Relaxed crystal structures

IrCu48Sn15 (Fmm2), relaxed in r2SCAN:
{"group": "Fmm2", "cell": {"a": 10.971, "b": 17.112, "c": 19.001}, "sites": [["Ir", "4a", 0, 0, 0], ["Cu", "4a", 0, 0, 0.2395], ["Cu", "4a", 0, 0, 0.7433], ["Cu", "8b", 0.25, 0.25, 0.4922], ["Cu", "8c", 0, 0.1232, 0.0834], ["Cu", "8c", 0, 0.1239, 0.5898], ["Cu", "8c", 0, 0.2489, 0.2464], ["Cu", "8d", 0.1158, 0, 0.1221], ["Cu", "8d", 0.1168, 0, 0.6279], ["Cu", "8d", 0.1263, 0, 0.8816], ["Cu", "8d", 0.1408, 0, 0.3798], ["Cu", "8d", 0.2407, 0, 0.9972], ["Cu", "16e", 0.1149, 0.2496, 0.1285], ["Cu", "16e", 0.1159, 0.1245, 0.2039], ["Cu", "16e", 0.1174, 0.125, 0.7061], ["Cu", "16e", 0.1249, 0.1238, 0.9582], ["Cu", "16e", 0.1318, 0.2493, 0.3772], ["Cu", "16e", 0.1379, 0.1238, 0.4554], ["Cu", "16e", 0.2476, 0.125, 0.8396], ["Sn", "4a", 0, 0, 0.4995], ["Sn", "8b", 0.25, 0.25, 0.25], ["Sn", "8c", 0, 0.1218, 0.3335], ["Sn", "8c", 0, 0.1244, 0.8345], ["Sn", "8c", 0, 0.2469, 0.5], ["Sn", "8d", 0.2496, 0, 0.2501], ["Sn", "16e", 0.2486, 0.1258, 0.0828]]}

MnCu48Sn15 (Fmm2), relaxed in r2SCAN:
{"group": "Fmm2", "cell": {"a": 10.99, "b": 17.092, "c": 19.009}, "sites": [["Mn", "4a", 0, 0, 0], ["Cu", "4a", 0, 0, 0.2384], ["Cu", "4a", 0, 0, 0.7444], ["Cu", "8b", 0.25, 0.25, 0.4933], ["Cu", "8c", 0, 0.1238, 0.0851], ["Cu", "8c", 0, 0.1243, 0.5886], ["Cu", "8c", 0, 0.2492, 0.2457], ["Cu", "8d", 0.1169, 0, 0.1227], ["Cu", "8d", 0.1168, 0, 0.6277], ["Cu", "8d", 0.126, 0, 0.8803], ["Cu", "8d", 0.143, 0, 0.3809], ["Cu", "8d", 0.2425, 0, 0.9972], ["Cu", "16e", 0.1158, 0.1249, 0.2042], ["Cu", "16e", 0.1157, 0.2495, 0.6283], ["Cu", "16e", 0.117, 0.1246, 0.7058], ["Cu", "16e", 0.1276, 0.1238, 0.9574], ["Cu", "16e", 0.1325, 0.2489, 0.3773], ["Cu", "16e", 0.136, 0.1246, 0.4558], ["Cu", "16e", 0.248, 0.125, 0.84], ["Sn", "4a", 0, 0, 0.4991], ["Sn", "8b", 0.25, 0.25, 0.2501], ["Sn", "8c", 0, 0.1214, 0.3334], ["Sn", "8c", 0, 0.1252, 0.8345], ["Sn", "8c", 0, 0.2492, 0.4998], ["Sn", "8d", 0.2488, 0, 0.2503], ["Sn", "16e", 0.2482, 0.1254, 0.0828]]}

Cu48GaSn15 (Fmm2), relaxed in r2SCAN:
{"group": "Fmm2", "cell": {"a": 10.98, "b": 17.099, "c": 18.999}, "sites": [["Cu", "4a", 0, 0, 0], ["Cu", "4a", 0, 0, 0.4937], ["Cu", "8b", 0.25, 0.25, 0.2449], ["Cu", "8c", 0, 0.1226, 0.1544], ["Cu", "8c", 0, 0.1246, 0.6489], ["Cu", "8c", 0, 0.249, 0.9922], ["Cu", "8d", 0.1171, 0, 0.1159], ["Cu", "8d", 0.1171, 0, 0.6102], ["Cu", "8d", 0.125, 0, 0.3573], ["Cu", "8d", 0.1427, 0, 0.8569], ["Cu", "8d", 0.2417, 0, 0.2403], ["Cu", "16e", 0.1155, 0.2496, 0.1097], ["Cu", "16e", 0.1155, 0.1247, 0.0343], ["Cu", "16e", 0.1172, 0.1248, 0.5321], ["Cu", "16e", 0.1253, 0.1225, 0.2798], ["Cu", "16e", 0.132, 0.2494, 0.8605], ["Cu", "16e", 0.1373, 0.1245, 0.7823], ["Cu", "16e", 0.2475, 0.1248, 0.3974], ["Ga", "4a", 0, 0, 0.2379], ["Sn", "4a", 0, 0, 0.7386], ["Sn", "8b", 0.25, 0.25, 0.4876], ["Sn", "8c", 0, 0.1214, 0.9047], ["Sn", "8c", 0, 0.1255, 0.4048], ["Sn", "8c", 0, 0.2485, 0.7382], ["Sn", "8d", 0.2486, 0, 0.9875], ["Sn", "16e", 0.2496, 0.1259, 0.6545]]}

ReCu48Sn15 (Fmm2), no spin, relaxed in r2SCAN:
{"group": "Fmm2", "cell": {"a": 10.978, "b": 17.121, "c": 18.992}, "sites": [["Re", "4a", 0, 0, -0.0007], ["Cu", "4a", 0, 0, 0.2413], ["Cu", "4a", 0, 0, 0.7434], ["Cu", "8b", 0.25, 0.25, 0.492], ["Cu", "8c", 0, 0.123, 0.0826], ["Cu", "8c", 0, 0.1234, 0.59], ["Cu", "8c", 0, 0.2487, 0.2459], ["Cu", "8d", 0.1142, 0, 0.1219], ["Cu", "8d", 0.1175, 0, 0.6279], ["Cu", "8d", 0.1283, 0, 0.882], ["Cu", "8d", 0.1379, 0, 0.3787], ["Cu", "8d", 0.2402, 0, 0.9962], ["Cu", "16e", 0.1144, 0.2496, 0.1286], ["Cu", "16e", 0.1159, 0.1241, 0.2037], ["Cu", "16e", 0.1175, 0.1251, 0.7062], ["Cu", "16e", 0.1246, 0.124, 0.9583], ["Cu", "16e", 0.1322, 0.249, 0.3771], ["Cu", "16e", 0.1382, 0.1234, 0.4553], ["Cu", "16e", 0.2475, 0.1252, 0.8393], ["Sn", "4a", 0, 0, 0.4997], ["Sn", "8b", 0.25, 0.25, 0.2498], ["Sn", "8c", 0, 0.1226, 0.3332], ["Sn", "8c", 0, 0.124, 0.835], ["Sn", "8c", 0, 0.2466, 0.4999], ["Sn", "8d", 0.2496, 0, 0.2501], ["Sn", "16e", 0.2481, 0.1259, 0.0826]]}

Cu48Sn15As (Fmm2), no spin, relaxed in r2SCAN:
{"group": "Fmm2", "cell": {"a": 11.004, "b": 17.075, "c": 19.04}, "sites": [["Cu", "4a", 0, 0, 0], ["Cu", "4a", 0, 0, 0.4978], ["Cu", "8b", 0.25, 0.25, 0.2479], ["Cu", "8c", 0, 0.124, 0.1569], ["Cu", "8c", 0, 0.1244, 0.6528], ["Cu", "8c", 0, 0.2498, 0.997], ["Cu", "8d", 0.1165, 0, 0.1169], ["Cu", "8d", 0.1165, 0, 0.6141], ["Cu", "8d", 0.1295, 0, 0.363], ["Cu", "8d", 0.1368, 0, 0.8632], ["Cu", "8d", 0.2459, 0, 0.2462], ["Cu", "16e", 0.1163, 0.25, 0.1143], ["Cu", "16e", 0.1156, 0.1249, 0.038], ["Cu", "16e", 0.1172, 0.1247, 0.5362], ["Cu", "16e", 0.1274, 0.1236, 0.2848], ["Cu", "16e", 0.1329, 0.2498, 0.8642], ["Cu", "16e", 0.1374, 0.1244, 0.7867], ["Cu", "16e", 0.2481, 0.1246, 0.4022], ["As", "4a", 0, 0, 0.2415], ["Sn", "4a", 0, 0, 0.7425], ["Sn", "8b", 0.25, 0.25, 0.4918], ["Sn", "8c", 0, 0.1238, 0.9087], ["Sn", "8c", 0, 0.1251, 0.4091], ["Sn", "8c", 0, 0.2479, 0.7424], ["Sn", "8d", 0.249, 0, 0.992], ["Sn", "16e", 0.2494, 0.1251, 0.6586]]}

RuCu48Sn15 (Fmm2), relaxed in r2SCAN:
{"group": "Fmm2", "cell": {"a": 10.986, "b": 17.097, "c": 18.979}, "sites": [["Ru", "4a", 0, 0, 0], ["Cu", "4a", 0, 0, 0.2414], ["Cu", "4a", 0, 0, 0.7443], ["Cu", "8b", 0.25, 0.25, 0.4933], ["Cu", "8c", 0, 0.1234, 0.0841], ["Cu", "8c", 0, 0.1239, 0.5896], ["Cu", "8c", 0, 0.2494, 0.2459], ["Cu", "8d", 0.1147, 0, 0.123], ["Cu", "8d", 0.1165, 0, 0.6284], ["Cu", "8d", 0.1278, 0, 0.8816], ["Cu", "8d", 0.1382, 0, 0.3793], ["Cu", "8d", 0.241, 0, 0.9964], ["Cu", "16e", 0.1152, 0.2499, 0.6285], ["Cu", "16e", 0.116, 0.1244, 0.2044], ["Cu", "16e", 0.1171, 0.1249, 0.7064], ["Cu", "16e", 0.1257, 0.124, 0.9583], ["Cu", "16e", 0.1326, 0.2492, 0.3777], ["Cu", "16e", 0.1372, 0.1238, 0.4559], ["Cu", "16e", 0.2477, 0.125, 0.8398], ["Sn", "4a", 0, 0, 0.5001], ["Sn", "8b", 0.25, 0.25, 0.2502], ["Sn", "8c", 0, 0.123, 0.3335], ["Sn", "8c", 0, 0.1242, 0.8356], ["Sn", "8c", 0, 0.2475, 0.5002], ["Sn", "8d", 0.2496, 0, 0.2503], ["Sn", "16e", 0.2474, 0.1253, 0.0828]]}

OsCu48Sn15 (Fmm2), relaxed in r2SCAN:
{"group": "Fmm2", "cell": {"a": 10.975, "b": 17.103, "c": 19.004}, "sites": [["Os", "4a", 0, 0, 0], ["Cu", "4a", 0, 0, 0.241], ["Cu", "4a", 0, 0, 0.7436], ["Cu", "8b", 0.25, 0.25, 0.4925], ["Cu", "8c", 0, 0.1229, 0.0831], ["Cu", "8c", 0, 0.1236, 0.5905], ["Cu", "8c", 0, 0.2487, 0.2467], ["Cu", "8d", 0.1146, 0, 0.1223], ["Cu", "8d", 0.1172, 0, 0.6284], ["Cu", "8d", 0.1273, 0, 0.8826], ["Cu", "8d", 0.1392, 0, 0.3796], ["Cu", "8d", 0.24, 0, 0.9971], ["Cu", "16e", 0.1145, 0.2495, 0.129], ["Cu", "16e", 0.1158, 0.1242, 0.2042], ["Cu", "16e", 0.1174, 0.1251, 0.7067], ["Cu", "16e", 0.1242, 0.1238, 0.9589], ["Cu", "16e", 0.132, 0.2492, 0.3777], ["Cu", "16e", 0.1384, 0.1234, 0.4558], ["Cu", "16e", 0.2474, 0.1251, 0.84], ["Sn", "4a", 0, 0, 0.5001], ["Sn", "8b", 0.25, 0.25, 0.2504], ["Sn", "8c", 0, 0.1223, 0.3339], ["Sn", "8c", 0, 0.1241, 0.8352], ["Sn", "8c", 0, 0.2464, 0.5005], ["Sn", "8d", 0.2498, 0, 0.2506], ["Sn", "16e", 0.2483, 0.1259, 0.0832]]}

Cu48AlSn15 (Fmm2), relaxed in r2SCAN:
{"group": "Fmm2", "cell": {"a": 10.978, "b": 17.105, "c": 18.99}, "sites": [["Cu", "4a", 0, 0, 0], ["Cu", "4a", 0, 0, 0.4935], ["Cu", "8b", 0.25, 0.25, 0.2447], ["Cu", "8c", 0, 0.1224, 0.1546], ["Cu", "8c", 0, 0.1246, 0.6489], ["Cu", "8c", 0, 0.2488, 0.9921], ["Cu", "8d", 0.1166, 0, 0.1163], ["Cu", "8d", 0.1171, 0, 0.6101], ["Cu", "8d", 0.1243, 0, 0.3567], ["Cu", "8d", 0.1434, 0, 0.8567], ["Cu", "8d", 0.2406, 0, 0.2402], ["Cu", "16e", 0.1154, 0.2495, 0.1096], ["Cu", "16e", 0.1155, 0.1247, 0.0342], ["Cu", "16e", 0.1172, 0.1248, 0.532], ["Cu", "16e", 0.1247, 0.1224, 0.2794], ["Cu", "16e", 0.1321, 0.2493, 0.8604], ["Cu", "16e", 0.1376, 0.1245, 0.7821], ["Cu", "16e", 0.2474, 0.1249, 0.3973], ["Al", "4a", 0, 0, 0.2378], ["Sn", "4a", 0, 0, 0.7387], ["Sn", "8b", 0.25, 0.25, 0.4875], ["Sn", "8c", 0, 0.1213, 0.9045], ["Sn", "8c", 0, 0.1255, 0.4046], ["Sn", "8c", 0, 0.2484, 0.7381], ["Sn", "8d", 0.2486, 0, 0.9873], ["Sn", "16e", 0.2498, 0.1259, 0.6544]]}

CrCu48Sn15 (Fmm2), relaxed in r2SCAN:
{"group": "Fmm2", "cell": {"a": 10.993, "b": 17.094, "c": 19.015}, "sites": [["Cr", "4a", 0, 0, 0], ["Cu", "4a", 0, 0, 0.2401], ["Cu", "4a", 0, 0, 0.7443], ["Cu", "8b", 0.25, 0.25, 0.4938], ["Cu", "8c", 0, 0.1242, 0.0863], ["Cu", "8c", 0, 0.1243, 0.5888], ["Cu", "8c", 0, 0.2496, 0.2457], ["Cu", "8d", 0.1163, 0, 0.124], ["Cu", "8d", 0.1167, 0, 0.628], ["Cu", "8d", 0.1281, 0, 0.8801], ["Cu", "8d", 0.1406, 0, 0.3803], ["Cu", "8d", 0.2439, 0, 0.9967], ["Cu", "16e", 0.1161, 0.1249, 0.2048], ["Cu", "16e", 0.116, 0.2493, 0.6284], ["Cu", "16e", 0.1169, 0.1246, 0.706], ["Cu", "16e", 0.1293, 0.1242, 0.9571], ["Cu", "16e", 0.1327, 0.249, 0.3775], ["Cu", "16e", 0.1352, 0.1247, 0.456], ["Cu", "16e", 0.2486, 0.125, 0.8397], ["Sn", "4a", 0, 0, 0.4996], ["Sn", "8b", 0.25, 0.25, 0.2502], ["Sn", "8c", 0, 0.1223, 0.3336], ["Sn", "8c", 0, 0.1246, 0.8353], ["Sn", "8c", 0, 0.2496, 0.5001], ["Sn", "8d", 0.2492, 0, 0.2503], ["Sn", "16e", 0.2473, 0.125, 0.0828]]}

Cu48Sn15Sb (Fmm2), relaxed in r2SCAN:
{"group": "Fmm2", "cell": {"a": 11.04, "b": 17.083, "c": 19.095}, "sites": [["Cu", "4a", 0, 0, 0], ["Cu", "4a", 0, 0, 0.4993], ["Cu", "8b", 0.25, 0.25, 0.2497], ["Cu", "8c", 0, 0.1249, 0.1555], ["Cu", "8c", 0, 0.1255, 0.6548], ["Cu", "8c", 0, 0.2498, 0.0002], ["Cu", "8d", 0.1163, 0, 0.1165], ["Cu", "8d", 0.1167, 0, 0.6157], ["Cu", "8d", 0.1323, 0, 0.367], ["Cu", "8d", 0.1345, 0, 0.8672], ["Cu", "8d", 0.2486, 0, 0.2503], ["Cu", "16e", 0.1165, 0.1249, 0.039], ["Cu", "16e", 0.1167, 0.1251, 0.5388], ["Cu", "16e", 0.1168, 0.2499, 0.1167], ["Cu", "16e", 0.1331, 0.125, 0.289], ["Cu", "16e", 0.1336, 0.2499, 0.8665], ["Cu", "16e", 0.1348, 0.1253, 0.7894], ["Cu", "16e", 0.2497, 0.1249, 0.4057], ["Sn", "4a", 0, 0, 0.2444], ["Sn", "8b", 0.25, 0.25, 0.4944], ["Sn", "8c", 0, 0.1254, 0.4111], ["Sn", "8c", 0, 0.125, 0.9114], ["Sn", "8c", 0, 0.2499, 0.2445], ["Sn", "8d", 0.25, 0, 0.4945], ["Sn", "16e", 0.2495, 0.1248, 0.161], ["Sb", "4a", 0, 0, 0.7443]]}

CrCu48Sn15 (Fmm2), no spin, relaxed in r2SCAN:
{"group": "Fmm2", "cell": {"a": 10.961, "b": 17.128, "c": 18.955}, "sites": [["Cr", "4a", 0, 0, 0], ["Cu", "4a", 0, 0, 0.239], ["Cu", "4a", 0, 0, 0.744], ["Cu", "8b", 0.25, 0.25, 0.4925], ["Cu", "8c", 0, 0.1223, 0.082], ["Cu", "8c", 0, 0.1235, 0.5897], ["Cu", "8c", 0, 0.2486, 0.2462], ["Cu", "8d", 0.1144, 0, 0.1205], ["Cu", "8d", 0.1174, 0, 0.6281], ["Cu", "8d", 0.1244, 0, 0.8832], ["Cu", "8d", 0.1422, 0, 0.3804], ["Cu", "8d", 0.2373, 0, 0.9973], ["Cu", "16e", 0.1157, 0.1242, 0.2035], ["Cu", "16e", 0.1147, 0.2502, 0.6287], ["Cu", "16e", 0.1175, 0.1249, 0.7064], ["Cu", "16e", 0.1231, 0.1231, 0.959], ["Cu", "16e", 0.1319, 0.2487, 0.3773], ["Cu", "16e", 0.1387, 0.1235, 0.4558], ["Cu", "16e", 0.2469, 0.125, 0.8401], ["Sn", "4a", 0, 0, 0.4995], ["Sn", "8b", 0.25, 0.25, 0.2502], ["Sn", "8c", 0, 0.1214, 0.3335], ["Sn", "8c", 0, 0.1244, 0.835], ["Sn", "8c", 0, 0.2472, 0.5], ["Sn", "8d", 0.2492, 0, 0.2505], ["Sn", "16e", 0.248, 0.1257, 0.0828]]}
